Relaxed structures from a DFT study of the asymmetric 70.5° tilt grain boundary about [110], (0 0 1)/(-2 2 1) in CsCl-type NiAl

They can include metastable forms and reference structures, such as a clean host or a free molecule. Learned potentials proposed many of the starting structures, and made any amorphous part.

A form of the boundary (99 Al and 99 Ni atoms), relaxed in r2SCAN:
198
Lattice="8.5913 0 -0.0034 0 8.5913 0.0095 -2.1952 2.2097 32.0311" pbc="T T T"
Al 7.165 1.426 0.002
Al 1.438 4.29 0.002
Al 4.296 4.296 0
Ni -0.002 2.867 1.423
Ni 5.723 2.868 1.436
Ni -0.004 5.732 1.436
Ni 2.862 5.73 1.424
Ni 2.86 8.596 1.436
Ni 5.726 8.594 1.423
Ni 2.869 2.859 1.458
Ni 5.733 5.723 1.458
Ni 0.005 8.587 1.457
Al 1.418 1.448 2.877
Al 4.296 1.433 2.86
Al 7.17 1.422 2.851
Al 1.442 4.286 2.852
Al 4.281 4.311 2.877
Al 7.16 4.297 2.859
Al 4.306 7.15 2.852
Al 1.432 7.16 2.86
Al 7.145 7.175 2.877
Ni 2.919 2.81 4.334
Ni -0.05 2.914 4.288
Ni 5.721 2.872 4.266
Ni -0.006 5.735 4.266
Ni 5.783 5.675 4.334
Ni 2.814 5.778 4.288
Ni 0.055 8.539 4.334
Ni 2.858 8.599 4.265
Ni 5.678 8.641 4.288
Al 7.152 1.441 5.593
Al 1.425 4.304 5.593
Al 4.288 7.168 5.593
Al 1.46 1.407 5.728
Al 4.323 4.27 5.728
Al 7.187 7.134 5.728
Al 4.295 1.435 5.94
Al 7.158 4.299 5.94
Al 1.431 7.162 5.94
Ni 2.724 3.007 7.057
Ni 5.587 5.87 7.057
Ni -0.14 8.734 7.057
Ni 0.084 2.781 7.176
Ni 2.948 5.645 7.175
Ni 5.812 8.509 7.175
Al 6.537 2.057 8.04
Al 0.81 4.921 8.04
Al 3.674 7.784 8.04
Ni 4.166 1.564 8.484
Ni 7.029 4.429 8.484
Ni 1.302 7.292 8.484
Al 1.692 1.175 8.592
Al 4.555 4.039 8.592
Al 7.42 6.903 8.592
Ni 2.288 3.444 9.411
Ni 5.152 6.307 9.411
Ni -0.576 9.172 9.411
Al -0.129 2.998 9.791
Al 2.735 5.861 9.791
Al 5.599 8.725 9.791
Ni 6.016 2.581 10.297
Ni 0.29 5.444 10.297
Ni 3.153 8.308 10.297
Al 3.667 2.068 10.789
Al 6.531 4.932 10.79
Al 0.804 7.796 10.789
Ni 1.283 1.589 11.206
Ni 4.147 4.453 11.206
Ni 7.011 7.317 11.205
Al 7.474 1.127 11.713
Al 1.747 3.99 11.714
Al 4.611 6.854 11.713
Ni -0.64 3.514 12.186
Ni 2.224 6.378 12.186
Ni 5.088 9.241 12.186
Al 5.572 3.032 12.683
Al -0.156 5.896 12.683
Al 2.708 8.759 12.683
Ni 3.178 2.563 13.157
Ni 6.042 5.427 13.157
Ni 0.314 8.291 13.157
Al 0.8 2.079 13.613
Al 3.663 4.943 13.613
Al 6.527 7.806 13.613
Ni 7.017 1.591 14.11
Ni 1.289 4.455 14.11
Ni 4.153 7.319 14.11
Al 4.623 1.121 14.579
Al 7.486 3.985 14.579
Al 1.759 6.849 14.579
Ni 5.1 3.509 15.058
Ni -0.628 6.373 15.058
Ni 2.236 9.237 15.058
Al 2.716 3.03 15.542
Al 5.579 5.894 15.542
Al -0.148 8.758 15.542
Ni 0.328 2.555 16.014
Ni 3.192 5.418 16.014
Ni 6.056 8.282 16.014
Al 6.532 2.079 16.486
Al 0.804 4.943 16.486
Al 3.668 7.806 16.486
Ni 4.147 1.599 16.969
Ni 7.011 4.463 16.97
Ni 1.284 7.327 16.969
Al 4.624 3.987 17.449
Al -1.103 6.851 17.449
Al 1.761 9.715 17.449
Ni 2.23 3.518 17.918
Ni 5.094 6.381 17.918
Ni -0.633 9.245 17.918
Al -0.144 3.03 18.415
Al 2.72 5.894 18.415
Al 5.584 8.757 18.415
Ni 6.069 2.545 18.871
Ni 0.341 5.409 18.871
Ni 3.205 8.273 18.871
Al 3.675 2.077 19.345
Al 6.539 4.941 19.345
Al 0.812 7.804 19.345
Ni 1.296 1.595 19.842
Ni 4.159 4.459 19.842
Ni 7.023 7.323 19.842
Al 1.773 3.982 20.315
Al 4.636 6.846 20.314
Al -1.091 9.71 20.315
Ni -0.627 3.52 20.822
Ni 2.237 6.384 20.822
Ni 5.101 9.247 20.822
Al 5.58 3.041 21.239
Al -0.148 5.905 21.238
Al 2.716 8.768 21.238
Ni 3.23 2.528 21.731
Ni 6.094 5.392 21.731
Ni 0.367 8.255 21.731
Al 0.784 2.111 22.237
Al 3.648 4.976 22.237
Al 6.512 7.839 22.237
Ni 6.959 1.665 22.617
Ni 1.231 4.529 22.617
Ni 4.096 7.393 22.617
Al -1.036 3.933 23.436
Al 1.828 6.797 23.436
Al 4.691 9.661 23.436
Ni 5.081 3.545 23.544
Ni -0.646 6.408 23.544
Ni 2.218 9.272 23.544
Al 2.71 3.053 23.988
Al 5.574 5.916 23.988
Al -0.153 8.779 23.988
Ni 0.571 2.327 24.853
Ni 3.436 5.191 24.853
Ni 6.299 8.055 24.852
Ni 6.523 2.103 24.97
Ni 0.796 4.966 24.97
Ni 3.659 7.83 24.97
Al 4.953 3.674 26.088
Al -0.775 6.538 26.088
Al 2.089 9.401 26.088
Al -0.804 3.703 26.299
Al 2.06 6.566 26.299
Al 4.924 9.43 26.299
Al 2.095 3.669 26.435
Al 4.959 6.533 26.435
Al -0.769 9.396 26.435
Ni 0.705 2.195 27.74
Ni 6.329 2.298 27.694
Ni 3.569 5.058 27.74
Ni 0.601 5.162 27.694
Ni 6.433 7.922 27.74
Ni 3.465 8.026 27.693
Ni 3.526 2.237 27.762
Ni 6.39 5.101 27.762
Ni 0.662 7.965 27.762
Al -0.762 3.661 29.151
Al 2.078 3.686 29.176
Al 4.951 3.676 29.168
Al -0.776 6.54 29.168
Al 2.102 6.525 29.151
Al 4.941 6.55 29.176
Al -0.786 9.414 29.176
Al 2.087 9.404 29.168
Al 4.966 9.389 29.151
Ni 0.658 2.242 30.604
Ni 3.524 2.241 30.591
Ni 6.378 2.25 30.57
Ni 0.651 5.114 30.57
Ni 3.521 5.106 30.604
Ni 6.387 5.105 30.592
Ni 0.66 7.968 30.591
Ni 3.514 7.977 30.57
Ni 6.385 7.97 30.604
Al -0.776 3.677 32.028
Al 2.081 3.683 32.025
Al 4.945 6.547 32.025
Al -0.782 9.41 32.025
Al 2.107 9.363 32.034
Al 4.964 9.369 32.031

A form of the boundary (96 Al and 96 Ni atoms), relaxed in r2SCAN:
192
Lattice="8.5913 0 -0.0063 0 8.5913 0.0035 -0.3587 0.3384 31.0599" pbc="T T T"
Al 7.147 1.441 0.001
Al 4.296 4.296 0
Al 7.163 4.298 0.005
Al 4.304 7.151 0.006
Al 7.162 7.16 0.011
Ni 0.007 2.866 1.426
Ni 2.854 2.87 1.433
Ni 5.731 2.867 1.438
Ni 2.856 5.723 1.419
Ni 2.858 8.589 1.432
Ni 5.722 8.6 1.427
Ni 0.001 5.727 1.458
Ni 5.735 5.712 1.461
Ni 0.014 8.588 1.459
Al 4.276 1.45 2.841
Al 7.172 1.424 2.849
Al 4.301 7.147 2.846
Al 1.437 1.45 2.863
Al 1.441 4.285 2.872
Al 4.275 4.291 2.861
Al 7.172 4.28 2.875
Al 1.447 7.149 2.873
Al 7.146 7.174 2.865
Ni 5.641 0.083 4.266
Ni 2.894 2.832 4.349
Ni -0.003 2.873 4.299
Ni 5.704 2.852 4.269
Ni 5.744 5.649 4.296
Ni -0.004 5.732 4.29
Ni 2.853 5.73 4.295
Ni 0.079 8.573 4.299
Ni 2.876 8.614 4.27
Al 7.163 1.413 5.606
Al 4.312 7.153 5.606
Al 7.108 7.208 5.61
Al 1.404 4.323 5.691
Al 1.471 1.407 5.755
Al 4.318 4.256 5.753
Al 4.299 1.429 5.949
Al 7.107 4.187 5.881
Al 1.54 7.211 5.88
Ni 8.473 5.846 6.907
Ni 5.685 5.85 7.036
Ni 8.468 8.631 7.035
Ni 2.733 2.993 7.133
Ni 0.08 2.682 7.25
Ni 5.818 8.498 7.202
Ni 3.04 5.645 7.251
Al 6.495 2.071 8.038
Al 3.654 7.819 8.039
Al 1.212 4.511 8.321
Ni 4.184 1.539 8.468
Ni 7.095 4.407 8.488
Ni 1.317 7.22 8.487
Al 1.701 1.21 8.631
Al 4.515 4.023 8.63
Al 7.386 6.928 8.701
Ni 8.017 0.604 9.379
Ni 5.12 6.296 9.385
Al 5.58 0.142 9.794
Al 8.381 2.951 9.871
Al 2.771 5.933 9.871
Ni 5.936 2.608 10.295
Ni 0.282 5.439 10.308
Ni 3.114 8.378 10.295
Al 3.557 2.164 10.688
Al 6.511 4.941 10.78
Al 0.779 7.802 10.776
Ni 6.998 7.312 11.187
Ni 1.23 1.574 11.263
Ni 4.147 4.493 11.26
Al 1.725 3.993 11.644
Al 7.42 1.12 11.709
Al 4.598 6.89 11.715
Ni 5.025 0.693 12.153
Ni 7.935 3.512 12.204
Ni 2.203 6.375 12.202
Al 2.673 0.176 12.686
Al 5.541 3.045 12.681
Al 8.402 5.904 12.678
Ni 3.133 2.586 13.102
Ni 0.28 8.299 13.147
Ni 6.009 5.433 13.158
Al 0.764 2.083 13.629
Al 3.628 4.956 13.623
Al 6.478 7.828 13.595
Ni 6.971 1.614 14.098
Ni 1.247 4.463 14.078
Ni 4.102 7.335 14.116
Al 4.578 1.136 14.559
Al 7.451 3.995 14.591
Al 1.715 6.856 14.582
Ni 7.91 6.393 15.034
Ni 2.203 0.649 15.066
Ni 5.055 3.518 15.05
Al 8.401 0.175 15.523
Al 2.673 3.037 15.516
Al 5.537 5.906 15.544
Ni 0.3 2.549 16.025
Ni 3.154 5.424 16.009
Ni 6.007 8.294 15.994
Al 6.495 2.086 16.477
Al 0.759 4.947 16.468
Al 3.631 7.806 16.5
Ni 4.108 1.607 16.944
Ni 6.962 4.479 16.981
Ni 1.238 7.328 16.962
Al 4.582 3.986 17.436
Al 7.446 6.859 17.431
Al 1.732 1.114 17.464
Ni 7.93 0.643 17.912
Ni 2.201 3.509 17.901
Ni 5.077 6.356 17.957
Al -0.193 3.038 18.381
Al 2.669 5.898 18.379
Al 5.536 8.766 18.374
Ni 6.007 2.568 18.858
Ni 0.275 5.43 18.856
Ni 3.185 8.249 18.906
Al 3.612 2.052 19.344
Al 6.485 4.949 19.416
Al 0.789 7.822 19.351
Ni 4.063 4.449 19.8
Ni 6.98 7.368 19.796
Ni 1.212 1.63 19.872
Al 7.43 1.14 20.283
Al 1.699 4.002 20.28
Al 4.653 6.778 20.372
Ni 5.096 0.564 20.764
Ni 7.928 3.503 20.752
Ni 2.274 6.334 20.765
Al 5.439 3.009 21.188
Al -0.171 5.991 21.188
Al 2.63 8.8 21.266
Ni 3.09 2.646 21.674
Ni 0.193 8.338 21.681
Al 0.824 2.014 22.359
Al 3.695 4.919 22.43
Al 6.508 7.732 22.428
Ni 6.893 1.722 22.572
Ni 1.115 4.535 22.572
Ni 4.026 7.403 22.591
Al 6.998 4.431 22.738
Al 4.556 1.124 23.021
Al 1.715 6.871 23.022
Ni 5.17 3.298 23.809
Ni 8.13 6.26 23.81
Ni 2.391 0.444 23.857
Ni 5.477 5.949 23.926
Ni -0.258 0.311 24.024
Ni 2.525 3.092 24.023
Ni -0.263 3.096 24.152
Al 3.911 7.514 25.11
Al 6.67 1.732 25.179
Al 1.103 4.755 25.178
Al 3.892 4.686 25.306
Al 6.739 7.535 25.305
Al 1.101 1.734 25.449
Al 6.806 4.619 25.369
Al 3.898 1.789 25.454
Al 1.047 7.529 25.454
Ni 5.316 6.11 26.711
Ni 5.334 0.329 26.789
Ni 8.131 0.369 26.761
Ni 5.357 3.212 26.765
Ni 8.214 3.21 26.77
Ni 2.465 3.293 26.763
Ni 2.506 6.091 26.791
Ni 8.213 6.069 26.761
Ni 2.569 8.859 26.793
Al 1.064 1.768 28.195
Al 3.909 1.795 28.213
Al 6.763 1.793 28.187
Al 1.038 4.662 28.184
Al 3.934 4.651 28.198
Al 6.769 4.657 28.188
Al 1.038 7.518 28.21
Al 3.934 7.492 28.219
Al 6.773 7.492 28.197
Ni 2.488 0.342 29.633
Ni 5.352 0.353 29.628
Ni 8.195 0.354 29.601
Ni 2.475 3.23 29.598
Ni 5.354 3.219 29.64
Ni 8.208 3.216 29.602
Ni 2.478 6.076 29.622
Ni 5.356 6.073 29.626
Ni 8.203 6.076 29.634
Al 1.048 1.782 31.048
Al 3.906 1.792 31.053
Al 1.047 4.644 31.055
Al 1.063 7.501 31.059

A form of the boundary (96 Al and 96 Ni atoms), relaxed in r2SCAN:
192
Lattice="8.5913 0 -0.0069 0 8.5913 0.0064 -0.383 0.3709 31.0209" pbc="T T T"
Al 1.43 1.43 0.001
Al 7.171 1.421 0.004
Al 1.427 4.287 0.006
Al 4.296 4.296 0
Al 4.304 7.165 0.005
Al 7.137 7.185 -0.001
Ni -0.013 2.842 1.425
Ni 2.865 2.851 1.443
Ni 5.74 2.851 1.416
Ni 0.003 5.744 1.437
Ni 2.848 5.744 1.421
Ni 5.741 5.727 1.441
Ni -0.004 8.595 1.45
Ni 2.847 8.588 1.437
Ni 5.75 8.603 1.425
Al 4.301 1.421 2.842
Al 1.431 4.274 2.842
Al 4.282 4.311 2.827
Al 7.171 4.291 2.842
Al 4.318 7.161 2.842
Al 1.413 1.436 2.878
Al 7.181 1.411 2.942
Al 1.415 7.177 2.884
Al 7.155 7.178 2.878
Ni 5.679 2.913 4.2
Ni 2.838 5.754 4.249
Ni 2.95 2.835 4.296
Ni -0.04 2.909 4.282
Ni 5.757 5.642 4.297
Ni -0.008 5.718 4.267
Ni 2.874 8.6 4.267
Ni 5.683 8.633 4.283
Ni 0.063 8.528 4.456
Ni 7.049 1.544 5.648
Al 1.439 4.293 5.586
Al 4.3 7.153 5.586
Al 1.525 1.49 5.652
Al 4.312 4.28 5.717
Al 7.101 7.066 5.653
Al 4.42 1.45 5.92
Al 7.142 4.173 5.92
Al 1.482 7.11 5.867
Ni 2.77 3.002 7.034
Ni 5.588 5.822 7.036
Al 8.34 0.251 7.092
Ni 2.933 5.657 7.21
Ni 0.173 2.742 7.263
Ni 5.849 8.419 7.263
Al 6.465 2.126 7.886
Al 0.732 4.999 7.988
Al 3.592 7.857 7.989
Ni 1.205 7.386 8.401
Ni 4.173 1.58 8.461
Ni 7.01 4.416 8.461
Al 4.526 4.064 8.599
Al 1.738 1.249 8.685
Al 7.341 6.852 8.685
Ni 2.214 3.542 9.348
Ni 7.961 0.629 9.385
Ni 5.047 6.376 9.35
Al 5.555 0.17 9.783
Al 8.419 3.035 9.783
Al 2.665 5.925 9.767
Ni 5.99 2.599 10.238
Ni 0.24 5.487 10.272
Ni 3.103 8.35 10.272
Al 3.617 2.13 10.749
Al 6.459 4.971 10.749
Al 0.752 7.836 10.763
Ni 1.234 1.629 11.197
Ni 4.085 4.503 11.18
Ni 6.959 7.355 11.199
Al 7.424 1.164 11.705
Al 1.697 4.027 11.686
Al 4.561 6.89 11.686
Ni 5.038 0.692 12.159
Ni 7.894 3.549 12.16
Ni 2.171 6.416 12.162
Al 5.517 3.07 12.641
Al 2.658 0.206 12.657
Al 8.381 5.928 12.657
Ni 3.13 2.594 13.132
Ni 5.992 5.455 13.132
Ni 0.267 8.318 13.137
Al 0.745 2.114 13.591
Al 3.609 4.977 13.585
Al 6.472 7.841 13.591
Ni 6.955 1.631 14.088
Ni 1.232 4.489 14.081
Ni 4.095 7.354 14.081
Al 4.569 1.153 14.555
Al 7.433 4.016 14.555
Al 1.708 6.877 14.555
Ni 2.182 0.675 15.033
Ni 5.043 3.542 15.028
Ni 7.91 6.403 15.033
Al 8.387 0.197 15.503
Al 2.66 3.061 15.51
Al 5.523 5.925 15.51
Ni 0.274 2.582 15.987
Ni 3.141 5.443 15.993
Ni 6.002 8.311 15.988
Al 6.475 2.109 16.465
Al 0.75 4.969 16.465
Al 3.614 7.833 16.465
Ni 4.088 1.632 16.94
Ni 6.951 4.496 16.94
Ni 1.229 7.354 16.932
Al 1.711 1.144 17.429
Al 4.574 4.009 17.435
Al 7.438 6.872 17.429
Ni 7.916 0.667 17.884
Ni 2.191 3.53 17.888
Ni 5.053 6.391 17.889
Al -0.198 3.057 18.363
Al 2.666 5.916 18.379
Al 5.525 8.779 18.363
Ni 6.012 2.57 18.859
Ni 0.289 5.437 18.861
Ni 3.145 8.293 18.861
Al 3.622 2.095 19.334
Al 6.486 4.959 19.334
Al 0.759 7.822 19.315
Ni 1.224 1.631 19.822
Ni 4.098 4.482 19.84
Ni 6.95 7.356 19.823
Al 7.431 1.149 20.258
Al 1.724 4.014 20.272
Al 4.566 6.855 20.272
Ni 5.081 0.636 20.749
Ni 7.944 3.499 20.748
Ni 2.193 6.386 20.782
Al -0.236 5.951 21.237
Al 2.628 8.816 21.237
Al 5.518 3.061 21.253
Ni 0.222 8.357 21.636
Ni 3.136 2.61 21.67
Ni 5.97 5.443 21.672
Al 0.842 2.133 22.335
Al 6.446 7.737 22.335
Al 3.657 4.921 22.421
Ni 6.979 1.6 22.619
Ni 1.174 4.569 22.559
Ni 4.01 7.405 22.559
Al 4.591 1.128 23.032
Al 7.451 3.986 23.032
Al 1.718 6.86 23.134
Ni 2.334 0.567 23.757
Ni 5.25 3.328 23.811
Ni 8.01 6.244 23.758
Al -0.157 8.735 23.929
Ni 2.595 3.163 23.985
Ni 5.413 5.983 23.986
Al 1.041 4.812 25.1
Al 3.764 7.535 25.1
Al 6.701 1.876 25.153
Al 3.871 4.705 25.303
Al 3.884 1.833 25.435
Al 1.082 1.919 25.368
Al 6.744 4.693 25.434
Ni 1.134 7.441 25.373
Al 6.659 7.495 25.369
Ni 8.12 0.458 26.564
Ni 2.501 0.353 26.738
Ni 2.426 3.344 26.724
Ni 8.224 6.076 26.738
Ni 5.233 6.151 26.724
Ni 5.309 0.385 26.753
Ni 5.346 3.231 26.772
Ni 8.192 3.268 26.753
Ni 2.504 6.072 26.821
Al 1.028 1.807 28.142
Al 6.768 1.809 28.137
Al 6.77 7.549 28.142
Al 1.002 7.575 28.078
Al 3.865 1.825 28.178
Al 1.013 4.694 28.178
Al 3.901 4.675 28.193
Al 6.752 4.711 28.178
Al 3.882 7.564 28.178
Ni 2.433 0.382 29.595
Ni 5.336 0.397 29.583
Ni 8.187 0.39 29.571
Ni 5.335 3.242 29.599
Ni 8.18 3.241 29.583
Ni 2.442 3.259 29.579
Ni 2.443 6.134 29.604
Ni 5.318 6.135 29.578
Ni 8.196 6.143 29.595
Al 3.879 1.821 31.015
Al 6.756 4.698 31.014
Al 1.012 7.565 31.016

A form of the boundary (96 Al and 96 Ni atoms), relaxed in r2SCAN:
192
Lattice="8.5913 0 0.004 0 8.5913 -0.0058 -0.0764 0.0605 31.1785" pbc="T T T"
Al -0.001 1.426 0.004
Al 2.879 1.402 0.001
Al 5.728 1.431 0.012
Al 0 4.296 0
Al 5.738 4.287 0.006
Al 0.015 7.144 -0.008
Al 5.727 7.168 -0.001
Ni 1.428 2.86 1.438
Ni 4.285 2.871 1.422
Ni 1.423 5.74 1.431
Ni 4.298 5.733 1.433
Ni 7.166 5.734 1.421
Ni 1.432 8.582 1.428
Ni 7.176 2.856 1.463
Ni 4.297 8.577 1.451
Ni 7.159 8.592 1.461
Al 2.873 1.418 2.849
Al 2.842 4.319 2.838
Al 5.74 4.288 2.847
Al 0.016 1.418 2.872
Al 5.707 1.449 2.862
Al 0.006 4.318 2.865
Al 0.01 7.149 2.876
Al 5.738 7.146 2.868
Al 2.845 7.154 2.865
Ni 7.149 0.008 4.288
Ni 7.24 2.846 4.291
Ni 1.446 2.88 4.264
Ni 4.199 2.962 4.268
Ni 4.281 5.714 4.264
Ni 7.153 5.744 4.296
Ni 4.315 8.508 4.295
Ni 1.417 8.595 4.293
Ni 1.466 5.694 4.366
Al 2.878 1.419 5.609
Al 5.657 1.502 5.594
Al 5.74 4.283 5.61
Al 0.036 4.263 5.744
Al 2.898 7.122 5.746
Al 8.559 7.189 5.705
Al 0.115 1.497 5.881
Al 5.666 7.046 5.882
Al 2.873 4.286 5.966
Ni 7.014 0.151 6.849
Ni 4.243 0.118 7.074
Ni 7.041 2.915 7.071
Ni 1.329 5.83 7.104
Ni 4.387 2.77 7.17
Ni 7.282 5.592 7.214
Ni 1.563 8.469 7.209
Al 2.363 1.95 8.106
Al 5.209 4.792 8.109
Al 8.165 7.584 8.404
Ni 8.564 1.476 8.484
Ni 2.796 4.363 8.545
Ni 5.681 7.183 8.479
Al 0.335 3.935 8.593
Al 3.222 6.823 8.596
Al 6.038 1.12 8.731
Ni 3.852 0.448 9.495
Ni 6.711 3.303 9.495
Ni 1.029 6.128 9.502
Al 4.25 2.905 9.841
Al 1.445 0.036 9.877
Al 7.122 5.711 9.876
Ni 1.794 2.452 10.349
Ni 4.708 5.359 10.353
Al 8.059 1.836 10.817
Al 5.315 7.688 10.813
Al 2.375 4.782 10.879
Ni 5.657 1.498 11.29
Ni 8.557 4.302 11.256
Ni 2.849 7.19 11.257
Al 0.414 6.74 11.735
Al 3.296 0.997 11.771
Al 6.158 3.856 11.773
Ni 0.945 0.526 12.296
Ni 3.786 3.364 12.26
Ni 6.625 6.21 12.286
Al 1.39 2.901 12.741
Al 4.251 5.763 12.744
Al 7.135 8.609 12.694
Ni 7.596 2.397 13.185
Ni 1.866 5.286 13.213
Ni 4.752 8.15 13.173
Al 5.218 1.933 13.679
Al 8.087 4.785 13.665
Al 2.367 7.655 13.673
Ni 8.555 7.18 14.124
Ni 2.826 1.447 14.155
Ni 5.709 4.326 14.153
Al 3.307 3.846 14.638
Al 6.169 6.709 14.643
Al 0.44 0.978 14.655
Ni 6.65 0.496 15.109
Ni 0.918 3.364 15.124
Ni 3.791 6.227 15.137
Al 7.131 2.876 15.586
Al 1.399 5.755 15.592
Al 4.265 8.611 15.583
Ni 4.739 2.403 16.042
Ni 7.612 5.267 16.054
Ni 1.879 8.135 16.07
Al 2.361 1.922 16.536
Al 5.223 4.784 16.541
Al 8.09 7.653 16.523
Ni 2.82 4.305 17.026
Ni 5.704 7.184 17.024
Ni -0.026 1.45 17.055
Al 6.162 0.976 17.506
Al 0.442 3.845 17.514
Al 3.311 6.697 17.499
Ni 3.777 0.481 18.005
Ni 6.664 3.344 17.965
Ni 0.933 6.234 17.994
Al 4.279 2.867 18.435
Al 7.14 5.73 18.438
Al 1.395 8.613 18.479
Ni 1.905 2.421 18.892
Ni 4.743 5.267 18.919
Ni 7.585 8.104 18.883
Al 8.115 1.89 19.443
Al 2.372 4.775 19.406
Al 5.234 7.634 19.407
Ni 5.681 1.441 19.922
Ni -0.028 4.329 19.923
Ni 2.872 7.133 19.888
Al 6.154 3.849 20.3
Al 3.214 0.942 20.366
Al 0.471 6.795 20.361
Ni 3.821 3.271 20.825
Ni 6.735 6.179 20.83
Al 1.407 2.92 21.303
Al 4.279 5.725 21.338
Al 7.085 8.595 21.301
Ni 7.501 2.503 21.677
Ni 1.818 5.327 21.683
Ni 4.677 8.182 21.684
Al 2.492 7.511 22.448
Al 5.307 1.808 22.583
Ni 5.734 4.268 22.634
Al 8.194 4.696 22.586
Ni 2.849 1.447 22.7
Ni -0.035 7.154 22.695
Al 0.365 1.047 22.775
Al 3.321 3.839 23.07
Al 6.166 6.681 23.072
Ni 6.966 0.162 23.97
Ni 1.248 3.039 23.965
Ni 4.143 5.861 24.009
Ni 7.2 2.801 24.075
Ni 1.488 5.716 24.107
Ni 4.287 8.513 24.104
Ni 1.516 8.48 24.33
Al 5.657 4.345 25.212
Al 2.863 1.585 25.297
Al 8.414 7.134 25.297
Al 5.632 1.509 25.432
Al 8.493 4.368 25.435
Al -0.029 1.442 25.474
Al 2.789 4.348 25.569
Al 2.873 7.129 25.584
Al 5.652 7.211 25.57
Ni 7.063 2.937 26.812
Ni 4.214 0.123 26.884
Ni 1.377 2.887 26.883
Ni 4.248 2.916 26.914
Ni 4.33 5.669 26.911
Ni 1.29 5.785 26.887
Ni 7.084 5.751 26.915
Ni 1.381 8.622 26.89
Ni 7.112 8.627 26.88
Al 2.791 1.485 28.311
Al 5.685 1.477 28.314
Al 8.519 1.482 28.303
Al -0.068 4.313 28.31
Al 2.79 4.343 28.332
Al 5.688 4.312 28.34
Al 2.822 7.181 28.317
Al 5.657 7.212 28.33
Al 8.514 7.212 28.307
Ni 4.232 2.898 29.745
Ni 7.106 2.891 29.748
Ni 1.353 5.775 29.716
Ni 7.102 5.771 29.74
Ni 1.37 8.63 29.712
Ni 4.232 8.645 29.721
Ni 7.098 8.64 29.744
Ni 1.364 2.897 29.758
Ni 4.245 5.759 29.757
Al 2.792 4.343 31.172
Al 2.802 7.2 31.167
